Relaxed surfaces of YNi2As2 (P4/nmm)

Miller indices refer to the conventional cell with roughly a = 4.1 Å, c = 9.4 Å. A slab's termination, or an adsorbate's site, needn't be the most stable one. Unless it was free, the lattice is the bulk crystal's, which may come from another functional.

A (112) slab (16 As, 16 Ni and 8 Y atoms), relaxed in RPBE:
40
Lattice="5.9214 0 0 0 11.1923 0 0 0 24.1239" pbc="T T F"
As 1.637 2.44 7.735
As 4.285 2.44 7.735
As 0 9.823 7.844
Ni 0 4.052 7.976
Y 2.961 5.22 8.536
Y 2.961 10.839 8.483
Ni 1.288 8.06 8.729
Ni 4.633 8.06 8.729
Ni 0 0.874 8.754
As 0 6.096 9.001
Ni 2.961 2.611 9.843
As 2.961 8.327 10.318
As 1.465 0.933 10.676
As 4.456 0.933 10.676
Y 0 3.636 10.764
Ni 1.512 6.462 10.923
Ni 4.41 6.462 10.923
Y 0 9.374 10.995
As 2.961 4.522 11.338
Ni 2.961 10.377 11.515
Ni 0 1.043 12.609
As 0 6.898 12.786
Y 2.961 2.046 13.129
Ni 1.449 4.958 13.201
Ni 4.472 4.958 13.201
Y 2.961 7.784 13.36
As 1.496 10.487 13.448
As 4.426 10.487 13.448
As 0 3.093 13.806
Ni 0 8.809 14.281
As 2.961 5.324 15.123
Ni 1.672 3.36 15.395
Ni 4.249 3.36 15.395
Ni 2.961 10.546 15.37
Y 0 0.581 15.641
Y 0 6.2 15.588
Ni 2.961 7.368 16.148
As 2.961 1.597 16.28
As 1.324 8.98 16.389
As 4.597 8.98 16.389

A (112) slab with H added as an adsorbate (32 As, 1 H, 32 Ni and 16 Y atoms), relaxed in RPBE with the first 40 atoms held:
81
Lattice="-11.8427 0 0 -5.9214 -11.1923 0 0 0 24.1239" pbc="T T F"
As -16.127 -8.753 6.485
As -13.479 -8.753 6.485
As -10.206 -8.753 6.485
As -7.558 -8.753 6.485
As -11.843 -1.369 6.594
As -5.921 -1.369 6.594
Ni -11.843 -7.14 6.726
Ni -5.921 -7.14 6.726
Y -8.882 -0.354 7.233
Y -2.961 -0.354 7.233
Y -14.803 -5.973 7.286
Y -8.882 -5.973 7.286
Ni -11.843 -10.318 7.504
Ni -5.921 -10.318 7.504
Ni -13.131 -3.132 7.479
Ni -10.554 -3.132 7.479
Ni -7.21 -3.132 7.479
Ni -4.633 -3.132 7.479
As -11.843 -5.097 7.751
As -5.921 -5.097 7.751
Ni -14.803 -8.581 8.593
Ni -8.882 -8.581 8.593
As -8.882 -2.865 9.068
As -2.961 -2.865 9.068
As -16.299 -10.259 9.426
As -13.308 -10.259 9.426
As -10.378 -10.259 9.426
As -7.386 -10.259 9.426
Y -11.843 -7.557 9.514
Y -5.921 -7.557 9.514
Ni -13.354 -4.731 9.673
Ni -10.331 -4.731 9.673
Ni -7.433 -4.731 9.673
Ni -4.41 -4.731 9.673
Y -11.843 -1.818 9.745
Y -5.921 -1.818 9.745
As -14.803 -6.67 10.088
As -8.882 -6.67 10.088
Ni -8.882 -0.815 10.265
Ni -2.961 -0.815 10.265
Ni -5.921 -10.188 11.344
Ni -11.843 -10.124 11.365
As -11.843 -4.314 11.539
As -5.921 -4.286 11.541
Y -14.847 -9.142 11.887
Y -8.839 -9.142 11.887
Ni -7.349 -6.249 11.936
Ni -4.494 -6.249 11.936
Ni -13.312 -6.242 11.978
Ni -10.374 -6.242 11.978
Y -8.869 -3.419 12.106
Y -2.974 -3.419 12.106
As -10.35 -0.727 12.197
As -7.421 -0.687 12.197
As -4.422 -0.687 12.197
As -1.493 -0.727 12.197
As -5.921 -8.128 12.448
As -11.843 -8.092 12.642
Ni -11.843 -2.399 13.038
Ni -5.921 -2.361 13.024
As -14.89 -5.873 13.883
As -8.796 -5.873 13.883
Ni -13.685 -7.844 14.079
Ni -10 -7.844 14.079
Ni -8.897 -0.642 14.121
Ni -2.946 -0.642 14.121
Ni -7.331 -7.794 14.338
Ni -4.512 -7.794 14.338
Y -11.843 -5.002 14.326
Y -11.843 -10.609 14.387
Y -5.921 -10.634 14.403
Y -5.921 -4.965 14.391
Ni -8.877 -3.819 14.893
Ni -2.966 -3.819 14.893
As -14.884 -9.593 15.023
As -8.801 -9.593 15.023
H -5.921 -7.229 15.133
As -7.248 -2.193 15.135
As -4.595 -2.193 15.135
As -10.526 -2.23 15.151
As -1.317 -2.23 15.151

A (112) slab with H added as an adsorbate (32 As, 1 H, 32 Ni and 16 Y atoms), relaxed in RPBE with the first 40 atoms held:
81
Lattice="-11.8427 0 0 -5.9214 -11.1923 0 0 0 24.1239" pbc="T T F"
As -16.127 -8.753 6.485
As -13.479 -8.753 6.485
As -10.206 -8.753 6.485
As -7.558 -8.753 6.485
As -11.843 -1.369 6.594
As -5.921 -1.369 6.594
Ni -11.843 -7.14 6.726
Ni -5.921 -7.14 6.726
Y -8.882 -0.354 7.233
Y -2.961 -0.354 7.233
Y -14.803 -5.973 7.286
Y -8.882 -5.973 7.286
Ni -11.843 -10.318 7.504
Ni -5.921 -10.318 7.504
Ni -13.131 -3.132 7.479
Ni -10.554 -3.132 7.479
Ni -7.21 -3.132 7.479
Ni -4.633 -3.132 7.479
As -11.843 -5.097 7.751
As -5.921 -5.097 7.751
Ni -14.803 -8.581 8.593
Ni -8.882 -8.581 8.593
As -8.882 -2.865 9.068
As -2.961 -2.865 9.068
As -16.299 -10.259 9.426
As -13.308 -10.259 9.426
As -10.378 -10.259 9.426
As -7.386 -10.259 9.426
Y -11.843 -7.557 9.514
Y -5.921 -7.557 9.514
Ni -13.354 -4.731 9.673
Ni -10.331 -4.731 9.673
Ni -7.433 -4.731 9.673
Ni -4.41 -4.731 9.673
Y -11.843 -1.818 9.745
Y -5.921 -1.818 9.745
As -14.803 -6.67 10.088
As -8.882 -6.67 10.088
Ni -8.882 -0.815 10.265
Ni -2.961 -0.815 10.265
Ni -11.827 -10.154 11.357
Ni -5.893 -10.142 11.353
As -11.849 -4.292 11.531
As -5.933 -4.3 11.547
Y -14.787 -9.149 11.861
Y -8.879 -9.145 11.883
Ni -13.239 -6.232 11.927
Ni -10.384 -6.229 11.948
Ni -7.402 -6.227 11.96
Ni -4.503 -6.242 11.956
Y -8.885 -3.408 12.089
Y -2.972 -3.4 12.147
As -10.359 -0.741 12.232
As -7.419 -0.696 12.188
As -4.42 -0.715 12.2
As -1.477 -0.67 12.162
As -11.824 -8.105 12.543
As -5.939 -8.096 12.569
Ni -11.917 -2.405 13.033
Ni -5.946 -2.385 13.021
As -14.766 -5.931 13.799
As -8.923 -5.804 13.906
Ni -4.194 -7.892 14.08
Ni -7.632 -7.774 14.125
Ni -8.847 -0.711 14.139
Ni -2.888 -0.566 14.082
Ni -13.472 -7.872 14.155
Ni -10.196 -7.801 14.164
Y -11.861 -5.002 14.343
Y -11.83 -10.591 14.381
Y -5.905 -10.586 14.384
Y -5.961 -4.99 14.394
Ni -9.042 -3.69 14.855
As -14.783 -9.633 15.018
As -8.865 -9.551 15.033
As -1.607 -2.444 14.979
As -4.554 -2.115 15.025
Ni -3.308 -4.11 15.163
As -7.257 -2.237 15.157
As -10.684 -2.116 15.192
H -4.361 -4.93 15.995

A (112) slab with Cl added as an adsorbate (32 As, 1 Cl, 32 Ni and 16 Y atoms), relaxed in RPBE with the first 40 atoms held:
81
Lattice="-11.8427 0 0 -5.9214 -11.1923 0 0 0 24.1239" pbc="T T F"
As -16.127 -8.753 6.485
As -13.479 -8.753 6.485
As -10.206 -8.753 6.485
As -7.558 -8.753 6.485
As -11.843 -1.369 6.594
As -5.921 -1.369 6.594
Ni -11.843 -7.14 6.726
Ni -5.921 -7.14 6.726
Y -8.882 -0.354 7.233
Y -2.961 -0.354 7.233
Y -14.803 -5.973 7.286
Y -8.882 -5.973 7.286
Ni -11.843 -10.318 7.504
Ni -5.921 -10.318 7.504
Ni -13.131 -3.132 7.479
Ni -10.554 -3.132 7.479
Ni -7.21 -3.132 7.479
Ni -4.633 -3.132 7.479
As -11.843 -5.097 7.751
As -5.921 -5.097 7.751
Ni -14.803 -8.581 8.593
Ni -8.882 -8.581 8.593
As -8.882 -2.865 9.068
As -2.961 -2.865 9.068
As -16.299 -10.259 9.426
As -13.308 -10.259 9.426
As -10.378 -10.259 9.426
As -7.386 -10.259 9.426
Y -11.843 -7.557 9.514
Y -5.921 -7.557 9.514
Ni -13.354 -4.731 9.673
Ni -10.331 -4.731 9.673
Ni -7.433 -4.731 9.673
Ni -4.41 -4.731 9.673
Y -11.843 -1.818 9.745
Y -5.921 -1.818 9.745
As -14.803 -6.67 10.088
As -8.882 -6.67 10.088
Ni -8.882 -0.815 10.265
Ni -2.961 -0.815 10.265
Ni -11.843 -10.144 11.35
Ni -5.921 -10.167 11.352
As -11.843 -4.291 11.535
As -5.921 -4.293 11.547
Y -14.837 -9.13 11.908
Y -8.848 -9.13 11.908
Ni -13.286 -6.229 11.946
Ni -10.399 -6.229 11.946
Ni -7.354 -6.248 11.973
Ni -4.489 -6.248 11.973
Y -8.871 -3.41 12.101
Y -2.972 -3.41 12.101
As -10.347 -0.713 12.195
As -7.419 -0.693 12.188
As -4.424 -0.693 12.188
As -1.495 -0.713 12.195
As -5.921 -8.129 12.525
As -11.843 -8.104 12.563
Ni -11.843 -2.381 13.034
Ni -5.921 -2.358 13.018
As -14.797 -5.872 13.849
As -8.888 -5.872 13.849
Ni -13.553 -7.836 14.107
Ni -10.133 -7.836 14.107
Ni -8.887 -0.641 14.117
Ni -2.956 -0.641 14.117
Ni -7.528 -7.833 14.249
Ni -4.315 -7.833 14.249
Y -11.843 -4.993 14.33
Y -11.843 -10.61 14.381
Y -5.921 -10.637 14.389
Y -5.921 -4.976 14.426
Ni -8.892 -3.824 14.881
Ni -2.951 -3.824 14.881
As -14.773 -9.606 15.029
As -8.912 -9.606 15.029
As -10.522 -2.212 15.144
As -7.252 -2.208 15.12
As -4.591 -2.208 15.12
As -1.321 -2.212 15.144
Cl -5.921 -7.038 16.085

A (112) slab with Cl added as an adsorbate (32 As, 1 Cl, 32 Ni and 16 Y atoms), relaxed in RPBE with the first 40 atoms held:
81
Lattice="-11.8427 0 0 -5.9214 -11.1923 0 0 0 24.1239" pbc="T T F"
As -16.127 -8.753 6.485
As -13.479 -8.753 6.485
As -10.206 -8.753 6.485
As -7.558 -8.753 6.485
As -11.843 -1.369 6.594
As -5.921 -1.369 6.594
Ni -11.843 -7.14 6.726
Ni -5.921 -7.14 6.726
Y -8.882 -0.354 7.233
Y -2.961 -0.354 7.233
Y -14.803 -5.973 7.286
Y -8.882 -5.973 7.286
Ni -11.843 -10.318 7.504
Ni -5.921 -10.318 7.504
Ni -13.131 -3.132 7.479
Ni -10.554 -3.132 7.479
Ni -7.21 -3.132 7.479
Ni -4.633 -3.132 7.479
As -11.843 -5.097 7.751
As -5.921 -5.097 7.751
Ni -14.803 -8.581 8.593
Ni -8.882 -8.581 8.593
As -8.882 -2.865 9.068
As -2.961 -2.865 9.068
As -16.299 -10.259 9.426
As -13.308 -10.259 9.426
As -10.378 -10.259 9.426
As -7.386 -10.259 9.426
Y -11.843 -7.557 9.514
Y -5.921 -7.557 9.514
Ni -13.354 -4.731 9.673
Ni -10.331 -4.731 9.673
Ni -7.433 -4.731 9.673
Ni -4.41 -4.731 9.673
Y -11.843 -1.818 9.745
Y -5.921 -1.818 9.745
As -14.803 -6.67 10.088
As -8.882 -6.67 10.088
Ni -8.882 -0.815 10.265
Ni -2.961 -0.815 10.265
Ni -11.833 -10.149 11.356
Ni -5.898 -10.136 11.353
As -11.846 -4.286 11.53
As -5.931 -4.309 11.557
Y -14.788 -9.142 11.865
Y -8.883 -9.146 11.882
Ni -13.237 -6.224 11.92
Ni -10.38 -6.226 11.945
Ni -7.41 -6.225 11.966
Ni -4.501 -6.236 11.961
Y -8.879 -3.404 12.083
Y -2.978 -3.402 12.178
As -10.362 -0.729 12.227
As -7.428 -0.695 12.19
As -4.417 -0.711 12.193
As -1.477 -0.671 12.167
As -11.826 -8.099 12.532
As -5.938 -8.093 12.579
Ni -11.9 -2.399 13.031
Ni -5.946 -2.38 12.989
As -14.736 -5.915 13.783
As -8.93 -5.791 13.911
Ni -4.173 -7.879 14.071
Ni -7.668 -7.781 14.102
Ni -8.87 -0.692 14.138
Ni -2.898 -0.577 14.086
Ni -13.449 -7.863 14.165
Ni -10.22 -7.791 14.172
Y -11.852 -5.005 14.347
Y -11.829 -10.594 14.378
Y -5.917 -10.57 14.387
Y -5.977 -4.988 14.477
Ni -9.045 -3.663 14.847
As -14.773 -9.622 15.011
As -8.885 -9.555 15.031
As -1.56 -2.411 14.991
As -4.537 -2.162 14.979
As -7.248 -2.211 15.129
Ni -3.184 -4.107 15.202
As -10.689 -2.097 15.215
Cl -4.647 -5.34 16.725

A (112) slab with Cl added as an adsorbate (32 As, 1 Cl, 32 Ni and 16 Y atoms), relaxed in RPBE with the first 40 atoms held:
81
Lattice="-11.8427 0 0 -5.9214 -11.1923 0 0 0 24.1239" pbc="T T F"
As -16.127 -8.753 6.485
As -13.479 -8.753 6.485
As -10.206 -8.753 6.485
As -7.558 -8.753 6.485
As -11.843 -1.369 6.594
As -5.921 -1.369 6.594
Ni -11.843 -7.14 6.726
Ni -5.921 -7.14 6.726
Y -8.882 -0.354 7.233
Y -2.961 -0.354 7.233
Y -14.803 -5.973 7.286
Y -8.882 -5.973 7.286
Ni -11.843 -10.318 7.504
Ni -5.921 -10.318 7.504
Ni -13.131 -3.132 7.479
Ni -10.554 -3.132 7.479
Ni -7.21 -3.132 7.479
Ni -4.633 -3.132 7.479
As -11.843 -5.097 7.751
As -5.921 -5.097 7.751
Ni -14.803 -8.581 8.593
Ni -8.882 -8.581 8.593
As -8.882 -2.865 9.068
As -2.961 -2.865 9.068
As -16.299 -10.259 9.426
As -13.308 -10.259 9.426
As -10.378 -10.259 9.426
As -7.386 -10.259 9.426
Y -11.843 -7.557 9.514
Y -5.921 -7.557 9.514
Ni -13.354 -4.731 9.673
Ni -10.331 -4.731 9.673
Ni -7.433 -4.731 9.673
Ni -4.41 -4.731 9.673
Y -11.843 -1.818 9.745
Y -5.921 -1.818 9.745
As -14.803 -6.67 10.088
As -8.882 -6.67 10.088
Ni -8.882 -0.815 10.265
Ni -2.961 -0.815 10.265
Ni -5.921 -10.162 11.344
Ni -11.843 -10.116 11.37
As -11.843 -4.297 11.537
As -5.921 -4.268 11.526
Y -14.803 -9.148 11.874
Y -8.882 -9.148 11.874
Ni -7.353 -6.215 11.93
Ni -4.489 -6.215 11.93
Ni -13.292 -6.232 11.959
Ni -10.393 -6.232 11.959
Y -8.866 -3.386 12.106
Y -2.976 -3.386 12.106
As -10.346 -0.706 12.192
As -7.41 -0.656 12.228
As -4.433 -0.656 12.228
As -1.497 -0.706 12.192
As -5.921 -8.1 12.48
As -11.843 -8.099 12.645
Ni -11.843 -2.383 13.023
Ni -5.921 -2.358 12.998
As -14.849 -5.841 13.854
As -8.836 -5.841 13.854
Ni -13.649 -7.826 14.093
Ni -10.036 -7.826 14.093
Ni -8.91 -0.617 14.123
Ni -2.933 -0.617 14.123
Ni -7.472 -7.775 14.152
Ni -4.37 -7.775 14.152
Y -11.843 -4.999 14.329
Y -5.921 -4.959 14.346
Y -5.921 -10.599 14.392
Y -11.843 -10.548 14.746
Ni -8.891 -3.821 14.904
Ni -2.952 -3.821 14.904
As -14.946 -9.563 14.991
As -8.74 -9.563 14.991
As -10.528 -2.213 15.143
As -7.267 -2.191 15.091
As -4.576 -2.191 15.091
As -1.315 -2.213 15.143
Cl -11.843 -9.956 17.165
